Relaxed crystal structures

KNbB2O6 (Pmn21), relaxed in r2SCAN+rVV10:
{"group": "Pmn2_1", "cell": {"a": 7.383, "b": 3.959, "c": 9.063}, "sites": [["Nb", "2a", 0, 0.2253, 0], ["K", "2a", 0, 0.4733, 0.6031], ["O", "2a", 0, 0.6782, 0.0008], ["O", "2a", 0, -0.0454, 0.3625], ["B", "4b", 0.1666, -0.0167, 0.2894], ["O", "4b", 0.1843, 0.1554, 0.1612], ["O", "4b", 0.3083, -0.1792, 0.3522]]}

NbO2Cl (Pnma), relaxed in r2SCAN+rVV10:
{"group": "Pnma", "cell": {"a": 18.184, "b": 3.625, "c": 3.858}, "sites": [["Nb", "4c", 0.0794, 0.25, 0.0224], ["O", "4c", 0.0348, 0.75, -0.0421], ["O", "4c", 0.0906, 0.25, 0.4861], ["Cl", "4c", 0.1831, 0.75, -0.0133]]}

KNbB2O6 (Cc), relaxed in r2SCAN+rVV10:
{"group": "Cc", "cell": {"a": 11.305, "b": 7.168, "c": 7.574, "beta": 123.24}, "sites": [["Nb", "4a", 0, -0.0267, -0.026], ["K", "4a", 0.5988, 0.0066, 0.3228], ["B", "4a", 0.2739, 0.1994, 0.2432], ["B", "4a", 0.3027, -0.1348, 0.3347], ["O", "4a", -0.0004, -0.0831, -0.2578], ["O", "4a", 0.1419, 0.1789, 0.0671], ["O", "4a", 0.1714, -0.1828, 0.1755], ["O", "4a", 0.3557, 0.0461, 0.361], ["O", "4a", 0.3282, 0.3715, 0.3129], ["O", "4a", 0.3932, -0.2608, 0.4827]]}

KNbB2O6 (Cc), relaxed in r2SCAN:
{"group": "Cc", "cell": {"a": 11.486, "b": 7.249, "c": 7.693, "beta": 123.86}, "sites": [["Nb", "4a", 0, -0.0237, -0.026], ["K", "4a", 0.5994, 0.0137, 0.3172], ["B", "4a", 0.2748, 0.1962, 0.2478], ["B", "4a", 0.3019, -0.1365, 0.3291], ["O", "4a", 0.0001, -0.0716, -0.2545], ["O", "4a", 0.1416, 0.181, 0.0767], ["O", "4a", 0.1694, -0.1798, 0.1738], ["O", "4a", 0.3557, 0.0418, 0.3576], ["O", "4a", 0.3327, 0.3643, 0.3203], ["O", "4a", 0.3914, -0.2646, 0.4705]]}

NaNbB2O6 (Cc), relaxed in r2SCAN+rVV10:
{"group": "Cc", "cell": {"a": 10.648, "b": 7.099, "c": 7.509, "beta": 121.66}, "sites": [["Nb", "4a", 0, -0.0307, -0.026], ["Na", "4a", 0.6033, 0.0733, 0.3034], ["B", "4a", 0.2667, 0.2173, 0.2419], ["B", "4a", 0.3119, -0.1161, 0.3432], ["O", "4a", -0.0005, -0.0805, -0.2606], ["O", "4a", 0.1417, 0.1829, 0.0527], ["O", "4a", 0.182, -0.1751, 0.1795], ["O", "4a", 0.3583, 0.07, 0.3658], ["O", "4a", 0.3056, 0.3956, 0.315], ["O", "4a", 0.405, -0.238, 0.4983]]}

KNbB2O6 (Cc), relaxed in r2SCAN+rVV10:
{"group": "Cc", "cell": {"a": 12.981, "b": 7.06, "c": 7.54, "beta": 131.59}, "sites": [["Nb", "4a", 0, -0.0082, 0.03], ["K", "4a", 0.5852, -0.0297, 0.3401], ["B", "4a", 0.2641, 0.213, 0.2224], ["B", "4a", 0.306, -0.1241, 0.3394], ["O", "4a", 0.0004, -0.0845, -0.2451], ["O", "4a", 0.127, 0.2047, 0.0985], ["O", "4a", 0.1754, -0.1632, 0.2371], ["O", "4a", 0.3478, 0.0525, 0.3239], ["O", "4a", 0.327, 0.3813, 0.2614], ["O", "4a", 0.4089, -0.2529, 0.4731]]}

KNbB2O6 (R-3c), relaxed in r2SCAN+rVV10:
{"group": "R-3c", "cell": {"a": 5.067, "c": 33.078}, "sites": [["Nb", "6b", 0, 0, 0], ["K", "6a", 0, 0, 0.25], ["B", "12c", 0, 0, 0.3676], ["O", "36f", 0.1282, -0.2326, 0.0347]]}
